Relaxed crystal structures

Cs2Al2O(AsO4)2 (P-1), relaxed in HSE06:
{"group": "P-1", "cell": {"a": 5.062, "b": 7.291, "c": 8.353, "alpha": 95.38, "beta": 107.01, "gamma": 108.4}, "sites": [["Cs", "2i", 0.2105, 0.8007, 0.6478], ["Al", "2i", 0.1626, 0.2324, 0.9763], ["As", "2i", 0.3769, 0.6481, 0.221], ["O", "1a", 0, 0, 0], ["O", "2i", 0.0505, 0.6832, 0.1865], ["O", "2i", 0.2879, 0.3998, 0.1752], ["O", "2i", 0.4044, 0.2496, 0.5817], ["O", "2i", 0.5154, 0.7498, 0.0747]]}

Cs2Al2Sb2O7 (P-3m1), relaxed in HSE06:
{"group": "P-3m1", "cell": {"a": 5.78, "c": 9.017}, "sites": [["Cs", "2d", "1/3", "2/3", 0.5926], ["Sb", "2d", "1/3", "2/3", 0.142], ["Al", "2c", 0, 0, 0.3078], ["O", "1b", 0, 0, 0.5], ["O", "6i", 0.1687, 0.3374, 0.2535]]}

CsTlAl2O4 (F-43m), relaxed in HSE06:
{"group": "F-43m", "cell": {"a": 8.074}, "sites": [["Cs", "4b", 0.5, 0.5, 0.5], ["Tl", "4d", 0.75, 0.75, 0.75], ["Al", "4a", 0, 0, 0], ["Al", "4c", 0.25, 0.25, 0.25], ["O", "16e", 0.125, 0.125, 0.125]]}

Cs2LuAlO4 (I-4), relaxed in HSE06:
{"group": "I-4", "cell": {"a": 6.07, "c": 8.647}, "sites": [["Cs", "2b", 0, 0, 0.5], ["Cs", "2d", 0, 0.5, 0.75], ["Al", "2a", 0, 0, 0], ["Lu", "2c", 0, 0.5, 0.25], ["O", "8g", 0.0794, 0.2277, 0.1158]]}

Cs3Al2TaO7 (P63/mmc), relaxed in r2SCAN:
{"group": "P6_3/mmc", "cell": {"a": 5.788, "c": 14.241}, "sites": [["Cs", "2b", 0, 0, 0.25], ["Cs", "4f", "1/3", "2/3", 0.6185], ["Ta", "2a", 0, 0, 0], ["Al", "4f", "1/3", "2/3", 0.124], ["O", "2c", "1/3", "2/3", 0.25], ["O", "12k", 0.1663, 0.3326, 0.0793]]}

Cs3LuAl2O6 (Fdd2), relaxed in HSE06:
{"group": "Fdd2", "cell": {"a": 25.628, "b": 8.393, "c": 8.404}, "sites": [["Cs", "8a", 0, 0, 0.5], ["Cs", "16b", 0.0855, 0.2511, 0.2419], ["Lu", "8a", 0, 0, -0.0097], ["Al", "16b", 0.0877, 0.2639, 0.7535], ["O", "16b", 0.0345, 0.1714, 0.8498], ["O", "16b", 0.0614, 0.9046, 0.1197], ["O", "16b", 0.1256, 0.3675, 0.8983]]}

Cs2LuAlO4 (Pca21), relaxed in r2SCAN:
{"group": "Pca2_1", "cell": {"a": 12.16, "b": 6.04, "c": 17.146}, "sites": [["Cs", "4a", 0.0067, 0.4976, 0.064], ["Cs", "4a", 0.2584, 0.5492, 0.1872], ["Cs", "4a", 0.9974, -0.0034, 0.9378], ["Cs", "4a", 0.7453, 0.9575, 0.8133], ["Lu", "4a", 0.2566, 0.0324, 0.0624], ["Lu", "4a", 0.9939, 0.4969, 0.8128], ["Al", "4a", 0.0032, 0.0031, 0.1885], ["Al", "4a", 0.7396, 0.4701, 0.9375], ["O", "4a", 0.2773, 0.3421, 0.0125], ["O", "4a", 0.7216, 0.2014, 0.9773], ["O", "4a", 0.4018, 0.943, 0.1167], ["O", "4a", 0.6129, 0.561, 0.8968], ["O", "4a", 0.1348, 0.0421, 0.1466], ["O", "4a", 0.8399, 0.4631, 0.8627], ["O", "4a", 0.9857, 0.1875, 0.268], ["O", "4a", 0.0113, 0.2721, 0.7228]]}

Cs8Lu3Al5O16 (P21), relaxed in r2SCAN:
{"group": "P2_1", "cell": {"a": 5.95, "b": 17.006, "c": 11.972, "beta": 90.02}, "sites": [["Cs", "2a", 0.4924, 0.064, 0.0079], ["Cs", "2a", 0.4995, 0.0556, 0.4952], ["Cs", "2a", 0.5205, 0.1813, 0.2579], ["Cs", "2a", 0.4714, 0.1758, 0.7509], ["Cs", "2a", 0.9925, 0.9439, 1.0132], ["Cs", "2a", 0.0035, 0.9372, 0.4814], ["Cs", "2a", 0.977, 0.8115, 0.7494], ["Cs", "2a", 0.0257, 0.8041, 0.2435], ["Al", "2a", -0.0007, 0.0636, 0.2506], ["Lu", "2a", 0.9742, 0.0559, 0.7499], ["Lu", "2a", 0.5001, 0.8093, 0.9925], ["Lu", "2a", 0.502, 0.8104, 0.4939], ["Al", "2a", -0.0066, 0.18, 0.0046], ["Al", "2a", 0.9957, 0.1819, 0.4936], ["Al", "2a", 0.4832, 0.9313, 0.7401], ["Al", "2a", 0.4985, 0.9468, 0.241], ["O", "2a", 0.2528, 0.0073, 0.251], ["O", "2a", 0.6814, -0.001, 0.7932], ["O", "2a", 0.2297, 0.9801, 0.7076], ["O", "2a", 0.7523, 1.003, 0.248], ["O", "2a", 0.9886, 0.1201, 0.3746], ["O", "2a", 0.0676, 0.1183, 0.8909], ["O", "2a", 0.5919, 0.8899, 0.6159], ["O", "2a", 0.4867, 0.8974, 0.1115], ["O", "2a", -0.0067, 0.1245, 0.1302], ["O", "2a", 0.9135, 0.1295, 0.6153], ["O", "2a", 0.4337, 0.8556, 0.8374], ["O", "2a", 0.4933, 0.8755, 0.3481], ["O", "2a", 0.1851, 0.2591, 1.01], ["O", "2a", 0.8096, 0.262, 0.4751], ["O", "2a", 0.2744, 0.7199, 0.025], ["O", "2a", 0.7298, 0.7188, 0.4849]]}

Cs16Lu5Al11O32 (P1), relaxed in HSE06:
{"group": "P1", "cell": {"a": 5.925, "b": 16.794, "c": 12.008, "alpha": 89.15, "beta": 90.05, "gamma": 89.84}, "sites": [["Cs", "1a", 0.4924, 0.064, 0.0079], ["Cs", "1a", 0.5248, 0.0654, 0.4975], ["Cs", "1a", 0.5818, 0.1817, 0.2525], ["Cs", "1a", 0.5755, 0.1895, 0.7563], ["Cs", "1a", 0.9944, 0.9429, 0.0056], ["Cs", "1a", 0.0226, 0.9389, 0.5031], ["Cs", "1a", 1.0729, 0.8105, 0.7502], ["Cs", "1a", 0.0813, 0.8271, 0.2579], ["Cs", "1a", 0.5046, 0.5771, 1.0044], ["Cs", "1a", 0.5181, 0.5713, 0.5008], ["Cs", "1a", 0.5775, 0.6874, 0.7403], ["Cs", "1a", 0.5798, 0.7057, 0.2692], ["Cs", "1a", 0.0042, 0.455, 0.9837], ["Cs", "1a", 1.0186, 0.4461, 0.5138], ["Cs", "1a", 0.0653, 0.319, 0.252], ["Cs", "1a", 1.0743, 0.3181, 0.7555], ["Lu", "1a", 1.0595, 0.0624, 0.7474], ["Lu", "1a", 0.5126, 0.8171, 1.0022], ["Lu", "1a", 0.0585, 0.5698, 0.2503], ["Lu", "1a", 0.5128, 0.3192, 0.0118], ["Lu", "1a", 0.5351, 0.3182, 0.5059], ["Al", "1a", 0.5386, 0.8218, 0.508], ["Al", "1a", 1.0671, 0.0635, 0.2552], ["Al", "1a", 1.0107, 0.1859, 0.0123], ["Al", "1a", 1.0321, 0.1854, 0.4915], ["Al", "1a", 0.5569, 0.9407, 0.7466], ["Al", "1a", 0.5676, 0.9445, 0.2639], ["Al", "1a", 0.0671, 0.5732, 0.7409], ["Al", "1a", 0.0126, 0.6843, 0.9852], ["Al", "1a", 0.0399, 0.7034, 0.5047], ["Al", "1a", 0.5584, 0.4483, 0.2664], ["Al", "1a", 0.5659, 0.4546, 0.7544], ["O", "1a", 0.3199, 0.0051, 0.2525], ["O", "1a", 0.8427, 0.967, 0.7659], ["O", "1a", 0.3909, 1.0272, 0.7249], ["O", "1a", 0.8213, 0.0016, 0.2628], ["O", "1a", 1.0747, 0.1243, 0.374], ["O", "1a", 0.0526, 0.129, 0.891], ["O", "1a", 0.5333, 0.8785, 0.6301], ["O", "1a", 0.5765, 0.8798, 0.1484], ["O", "1a", 1.0549, 0.1231, 0.1313], ["O", "1a", 0.9528, 0.1267, 0.6088], ["O", "1a", 0.4572, 0.895, 0.8706], ["O", "1a", 0.5522, 0.8853, 0.3879], ["O", "1a", 0.1949, 0.2687, 0.0071], ["O", "1a", 0.8186, 0.2553, 0.4597], ["O", "1a", 0.2277, 0.7502, 0.0249], ["O", "1a", 0.7852, 0.7602, 0.5103], ["O", "1a", 0.818, 0.5131, 0.7474], ["O", "1a", 0.3924, 0.5341, 0.2385], ["O", "1a", 0.841, 0.4774, 0.2891], ["O", "1a", 0.3171, 0.5137, 0.7335], ["O", "1a", 0.0528, 0.6353, 0.6196], ["O", "1a", 0.9697, 0.6148, 0.0947], ["O", "1a", 0.4485, 0.4042, 0.3891], ["O", "1a", 0.5506, 0.4042, 0.8846], ["O", "1a", 0.0813, 0.6322, 0.8617], ["O", "1a", 0.0384, 0.6523, 0.377], ["O", "1a", 0.5492, 0.3786, 0.1586], ["O", "1a", 0.5849, 0.38, 0.6523], ["O", "1a", 0.766, 0.7396, 0.9605], ["O", "1a", 0.2854, 0.7649, 0.5032], ["O", "1a", 0.7315, 0.2224, 1.0096], ["O", "1a", 0.2795, 0.2367, 0.5288]]}

Cs2AlTaO5 (P4/nmm), relaxed in r2SCAN:
{"group": "P4/nmm", "origin": 2, "cell": {"a": 6.924, "c": 6.579}, "sites": [["Cs", "4e", 0, 0, 0.5], ["Ta", "2c", 0.25, 0.25, 0.9518], ["Al", "2a", 0.75, 0.25, 0], ["O", "8i", 0.25, 0.5262, 0.8639], ["O", "2c", 0.25, 0.25, 0.2257]]}

Cs16Lu5Al11O32 (P1), relaxed in HSE06:
{"group": "P1", "cell": {"a": 12.158, "b": 13.091, "c": 8.332, "alpha": 90.89, "beta": 89.27, "gamma": 90.7}, "sites": [["Cs", "1a", 0, 0.15, 0.555], ["Cs", "1a", 0.5103, 0.1557, 0.5706], ["Cs", "1a", -0.0083, 0.8105, 0.4189], ["Cs", "1a", 0.5191, 0.8101, 0.4226], ["Cs", "1a", 0.2506, 0.172, 0.9148], ["Cs", "1a", 0.754, 0.1554, 0.9114], ["Cs", "1a", 0.2526, 0.8257, 0.0381], ["Cs", "1a", 0.7495, 0.8258, 0.0554], ["Cs", "1a", 0.2588, 0.6472, 0.5759], ["Cs", "1a", 0.7505, 0.6501, 0.5795], ["Cs", "1a", 0.272, 0.3209, 0.4268], ["Cs", "1a", 0.748, 0.3242, 0.4207], ["Cs", "1a", -0.011, 0.658, 0.9345], ["Cs", "1a", 0.5112, 0.6496, 0.9334], ["Cs", "1a", -0.0021, 0.3304, 0.0699], ["Cs", "1a", 0.5026, 0.3315, 0.0686], ["Lu", "1a", 0.0009, 0.0303, 0.1265], ["Lu", "1a", 0.4987, 0.0313, 0.1351], ["Lu", "1a", 0.2576, 0.9484, 0.6081], ["Lu", "1a", 0.2514, 0.5345, 0.1434], ["Lu", "1a", 0.0034, 0.4453, 0.6381], ["Al", "1a", 0.9952, 0.9321, 0.8269], ["Al", "1a", 0.5153, 0.9329, 0.8346], ["Al", "1a", 0.2558, 0.0627, 0.3295], ["Al", "1a", 0.7512, 0.0281, 0.372], ["Al", "1a", 0.755, 0.9349, 0.6347], ["Al", "1a", 0.2681, 0.4417, 0.8427], ["Al", "1a", 0.7464, 0.5319, 0.1464], ["Al", "1a", 0.745, 0.4463, 0.8708], ["Al", "1a", 0.9873, 0.5413, 0.3452], ["Al", "1a", 0.5128, 0.5295, 0.3729], ["Al", "1a", 0.5117, 0.4472, 0.6461], ["O", "1a", -0.0045, 0.0662, 0.8838], ["O", "1a", 0.002, 0.8812, 0.0269], ["O", "1a", 0.5208, 0.0665, 0.8935], ["O", "1a", 0.4986, 0.8817, 0.0331], ["O", "1a", 0.254, 0.101, 0.5386], ["O", "1a", 0.2678, 0.9268, 0.3591], ["O", "1a", 0.7553, 0.0674, 0.5793], ["O", "1a", 0.7538, 0.8949, 0.4267], ["O", "1a", 0.1357, 0.0969, 0.2336], ["O", "1a", 0.3674, 0.1151, 0.2253], ["O", "1a", 0.6315, 0.0635, 0.2766], ["O", "1a", 0.8642, 0.0701, 0.2595], ["O", "1a", 0.1111, 0.8967, 0.7123], ["O", "1a", 0.4003, 0.9018, 0.7173], ["O", "1a", 0.6375, 0.8932, 0.7397], ["O", "1a", 0.873, 0.8947, 0.7324], ["O", "1a", 0.2658, 0.575, 0.9033], ["O", "1a", 0.2551, 0.3884, 0.0399], ["O", "1a", 0.749, 0.5774, 0.9434], ["O", "1a", 0.7424, 0.4011, 0.0738], ["O", "1a", -0.0062, 0.5926, 0.5468], ["O", "1a", -0.0066, 0.4078, 0.3953], ["O", "1a", 0.5123, 0.5772, 0.5765], ["O", "1a", 0.5149, 0.3995, 0.4422], ["O", "1a", 0.1014, 0.5838, 0.2342], ["O", "1a", 0.3922, 0.5635, 0.2752], ["O", "1a", 0.629, 0.5643, 0.2593], ["O", "1a", 0.8647, 0.5697, 0.2493], ["O", "1a", 0.1551, 0.4059, 0.7269], ["O", "1a", 0.3921, 0.4088, 0.7484], ["O", "1a", 0.6271, 0.4174, 0.7592], ["O", "1a", 0.8633, 0.405, 0.7683]]}

Cs16Lu5Al11O32 (P1), relaxed in HSE06:
{"group": "P1", "cell": {"a": 8.486, "b": 8.425, "c": 17.008, "alpha": 90.04, "beta": 89.88, "gamma": 90.06}, "sites": [["Cs", "1a", 0.5, 0, 0], ["Cs", "1a", -0.0335, 0.5349, 0.0432], ["Cs", "1a", 0.0065, 0.0084, 0.2691], ["Cs", "1a", 0.475, 0.4925, 0.2856], ["Cs", "1a", 0.5188, 0.0094, 0.5349], ["Cs", "1a", -0.0198, 0.5202, 0.5106], ["Cs", "1a", 0.0032, 0.0223, 0.7787], ["Cs", "1a", 0.4618, 0.4992, 0.7606], ["Cs", "1a", 0.7062, 0.2262, 0.1597], ["Cs", "1a", 0.2765, 0.7801, 0.1555], ["Cs", "1a", 0.2311, 0.2238, 0.4127], ["Cs", "1a", 0.7301, 0.786, 0.3878], ["Cs", "1a", 0.7732, 0.2709, 0.6519], ["Cs", "1a", 0.2124, 0.7774, 0.637], ["Cs", "1a", 0.211, 0.2941, 0.9076], ["Cs", "1a", 0.7638, 0.7299, 0.8717], ["Lu", "1a", -0.026, 0.0068, 0.0215], ["Lu", "1a", 0.4924, 0.5066, 0.0258], ["Lu", "1a", 0.0038, 0.5051, 0.2714], ["Lu", "1a", 0.4987, 0.5121, 0.5241], ["Lu", "1a", 0.4891, 0.0129, 0.7731], ["Al", "1a", 0.4765, 0.0192, 0.2833], ["Al", "1a", -0.0263, 0.0006, 0.5201], ["Al", "1a", 0.0089, 0.5073, 0.7623], ["Al", "1a", 0.2599, 0.2409, 0.1467], ["Al", "1a", 0.7136, 0.7747, 0.1628], ["Al", "1a", 0.7439, 0.2411, 0.396], ["Al", "1a", 0.2416, 0.7801, 0.4039], ["Al", "1a", 0.2155, 0.2468, 0.6372], ["Al", "1a", 0.7668, 0.7551, 0.6511], ["Al", "1a", 0.7547, 0.2955, 0.8882], ["Al", "1a", 0.2225, 0.7387, 0.8948], ["O", "1a", 0.134, 0.1018, 0.1008], ["O", "1a", 0.8051, 0.8945, 0.0904], ["O", "1a", 0.0725, 0.8528, 0.9396], ["O", "1a", 0.8732, 0.18, 0.9516], ["O", "1a", 0.5881, 0.6371, 0.1168], ["O", "1a", 0.3964, 0.3042, 0.0748], ["O", "1a", 0.6631, 0.4441, 0.9448], ["O", "1a", 0.3139, 0.6289, 0.9702], ["O", "1a", 0.1408, 0.6289, 0.3517], ["O", "1a", 0.879, 0.326, 0.3284], ["O", "1a", 0.1519, 0.4018, 0.1877], ["O", "1a", 0.8572, 0.6708, 0.218], ["O", "1a", 0.6384, 0.6129, 0.61], ["O", "1a", 0.3393, 0.3524, 0.5723], ["O", "1a", 0.6501, 0.3956, 0.4483], ["O", "1a", 0.3803, 0.6939, 0.4679], ["O", "1a", 0.6094, 0.1794, 0.8402], ["O", "1a", 0.3602, 0.8624, 0.8456], ["O", "1a", 0.6583, 0.8891, 0.7099], ["O", "1a", 0.3314, 0.1209, 0.697], ["O", "1a", 0.5984, 0.1309, 0.3459], ["O", "1a", 0.3412, 0.9049, 0.3372], ["O", "1a", 0.5991, 0.8956, 0.2258], ["O", "1a", 0.3672, 0.1481, 0.2231], ["O", "1a", 0.0807, 0.1292, 0.5829], ["O", "1a", 0.866, 0.8615, 0.5761], ["O", "1a", 0.1055, 0.8944, 0.4589], ["O", "1a", 0.8442, 0.1128, 0.4613], ["O", "1a", 0.1412, 0.6033, 0.8262], ["O", "1a", 0.8766, 0.3879, 0.8168], ["O", "1a", 0.1104, 0.3817, 0.6968], ["O", "1a", 0.9074, 0.6549, 0.7092]]}
